Relaxed point defects in WCa6H12 (R-3)

Each is one defect in a periodic cell, named by the atoms that it adds and removes. Nearby atoms may have rearranged, and its site needn't be the most stable one. Unless it was free, the lattice is the bulk crystal's, which may come from another functional.

One interstitial H atom (Ca24H49W4, charge +1), loosely relaxed in r2SCAN+rVV10:
77
Lattice="-4.7568 -8.239 0 4.7568 -8.239 0 0 -5.4927 12.218" pbc="T T T"
Ca -0.673 -13.084 0.013
Ca 2.149 -10.555 0.019
Ca -1.468 -9.38 0.01
H 1.329 -12.553 0.741
H -2.009 -11.388 0.731
H 0.668 -9.101 0.737
H 3.686 -7.053 0.83
H -3.204 -7.915 0.858
H -0.469 -1.552 0.852
H 1.074 -6.75 2.186
H -1.603 -5.864 2.187
H 0.483 -3.959 2.172
H -0.681 -12.937 2.267
H 2.023 -10.632 2.275
H -1.348 -9.451 2.262
Ca 1.428 -12.627 3.042
Ca -2.122 -11.447 3.042
Ca 0.666 -8.97 3.04
Ca -1.487 -14.863 3.052
Ca 4.08 -10.36 3.065
Ca -2.59 -7.8 3.072
W -0.004 -5.515 3.072
H 0.643 -14.615 3.777
H -3.44 -9.777 3.777
H 2.778 -8.645 3.77
H -0.492 -7.098 3.888
H 1.618 -5.152 3.864
H -1.11 -4.273 3.869
H -0.053 -10.999 4.072
H -1.35 -14.973 5.341
H 1.124 -12.317 5.334
H -1.708 -11.397 5.341
H 4.085 -10.176 5.343
H 0.535 -9.356 5.346
H -2.786 -7.883 5.355
W -0.019 -11.004 5.825
Ca 0.651 -14.476 6.087
Ca -2.685 -13.355 6.071
Ca 3.327 -12.137 6.079
Ca -3.334 -9.885 6.087
Ca 2.642 -8.7 6.089
Ca -0.715 -7.542 6.093
H 2.719 -14.107 6.852
H -4.078 -11.848 6.851
H -1.012 -9.886 6.944
H 1.297 -7.097 6.858
H -0.453 -12.407 6.978
H 1.435 -10.698 6.956
H 1.094 -17.752 8.31
H -1.633 -16.851 8.3
H 0.488 -14.915 8.306
H -2.739 -13.392 8.35
H 3.401 -12.186 8.346
H -0.705 -7.447 8.356
W -0.009 -16.503 9.119
Ca -4.089 -11.734 9.144
Ca 2.637 -14.182 9.158
Ca -0.715 -13.175 9.222
Ca 2.232 -10.534 9.223
Ca -1.54 -9.313 9.213
Ca 1.411 -7.133 9.155
H 1.283 -12.493 9.828
H -1.953 -11.385 9.827
H 0.63 -9.158 9.822
H -0.455 -18.065 10.016
H 1.564 -16.113 10.025
H -1.112 -15.31 10.018
H 0.523 -20.391 11.37
H -3.643 -15.017 11.372
H 3.109 -14.121 11.37
H -0.66 -12.926 11.466
H 1.997 -10.621 11.469
H -1.345 -9.478 11.46
W -0.005 -5.514 12.107
Ca 1.464 -12.64 12.185
Ca -2.142 -11.466 12.186
Ca 0.667 -8.936 12.168
